Relaxed structures: Ge0.9375Sn0.0625/Si on Ge(001)

Each layer is strained to the substrate's lattice, and an alloy is one quasirandom cell.

A superlattice of the two layers (Ge46Si48Sn2), relaxed in r2SCAN:
96
Lattice="7.9903 0 0 0 7.9903 0 0 0 33.0601" pbc="T T T"
Ge 4.007 4 0.708
Ge 7.978 3.996 0.717
Ge 3.996 7.985 0.726
Ge 7.989 7.988 0.735
Ge 2.002 4 2.109
Ge 5.987 3.999 2.159
Ge 2.002 7.985 2.158
Ge 5.988 7.985 2.163
Ge 2.01 2.024 3.536
Ge 5.98 1.998 3.578
Ge 1.998 5.965 3.558
Ge 5.99 5.991 3.596
Ge 0.02 2.018 4.949
Ge 3.974 2.016 5.001
Ge 0.018 5.972 5.001
Ge 3.974 5.972 5.006
Ge 0.081 0.027 6.344
Ge 3.905 0 6.387
Ge 0.001 3.966 6.433
Ge 3.993 3.992 6.472
Ge 1.972 0.024 7.867
Sn 6.008 0.018 7.885
Ge 1.977 3.977 7.881
Ge 6.012 3.967 7.891
Ge 1.994 2.001 9.35
Ge 1.913 5.997 9.259
Ge 5.989 2.083 9.441
Ge 6.088 5.897 9.35
Ge 0.018 2.018 10.819
Ge 3.971 2.023 10.832
Ge 0.028 5.973 10.809
Sn 3.977 5.978 10.815
Ge 0.003 0.002 12.228
Ge 3.996 0.09 12.312
Ge 0.031 3.995 12.267
Ge 3.968 3.914 12.356
Ge 1.98 0.021 13.698
Ge 6.014 0.021 13.693
Ge 6.014 3.978 13.698
Ge 1.977 3.976 13.751
Ge 6.021 1.998 15.139
Ge 1.996 6.006 15.121
Ge 5.995 5.996 15.102
Ge 1.972 1.985 15.161
Ge 4.002 1.993 16.546
Ge 4.001 5.998 16.54
Ge 7.986 5.999 16.546
Ge 7.986 1.993 16.594
Si -0.001 4.006 17.926
Si 3.998 3.997 17.908
Si 4.001 7.989 17.916
Si 7.986 7.981 17.935
Si 2.002 4 19.23
Si 5.99 4 19.233
Si 2.002 7.986 19.233
Si 5.989 7.986 19.241
Si 2 1.999 20.548
Si 5.992 1.999 20.552
Si 2.003 5.992 20.556
Si 5.989 5.991 20.56
Si 0.001 1.998 21.869
Si 3.995 1.998 21.871
Si 0.001 5.992 21.871
Si 3.995 5.992 21.879
Si 0.001 0.001 23.189
Si 3.995 0.001 23.192
Si 0.001 3.995 23.19
Si 3.995 3.994 23.194
Si 1.997 0.001 24.51
Si 5.994 0.001 24.51
Si 1.997 3.994 24.51
Si 5.994 3.994 24.51
Si 1.997 1.998 25.828
Si 5.994 1.998 25.829
Si 1.998 5.992 25.828
Si 5.993 5.992 25.828
Si 0.001 1.998 27.147
Si 3.995 1.998 27.147
Si 0.001 5.992 27.147
Si 3.995 5.992 27.147
Si 0.002 0 28.464
Si 3.994 0 28.465
Si 0.001 3.994 28.467
Si 3.995 3.994 28.468
Si 1.997 0 29.786
Si 5.994 0 29.778
Si 1.997 3.994 29.789
Si 5.994 3.994 29.786
Si 1.997 1.996 31.11
Si 5.993 1.993 31.102
Si 1.996 5.994 31.106
Si 5.994 5.997 31.098
Si 3.999 1.993 32.418
Si 7.986 1.993 32.422
Si 4 5.996 32.41
Si 7.986 5.996 32.418
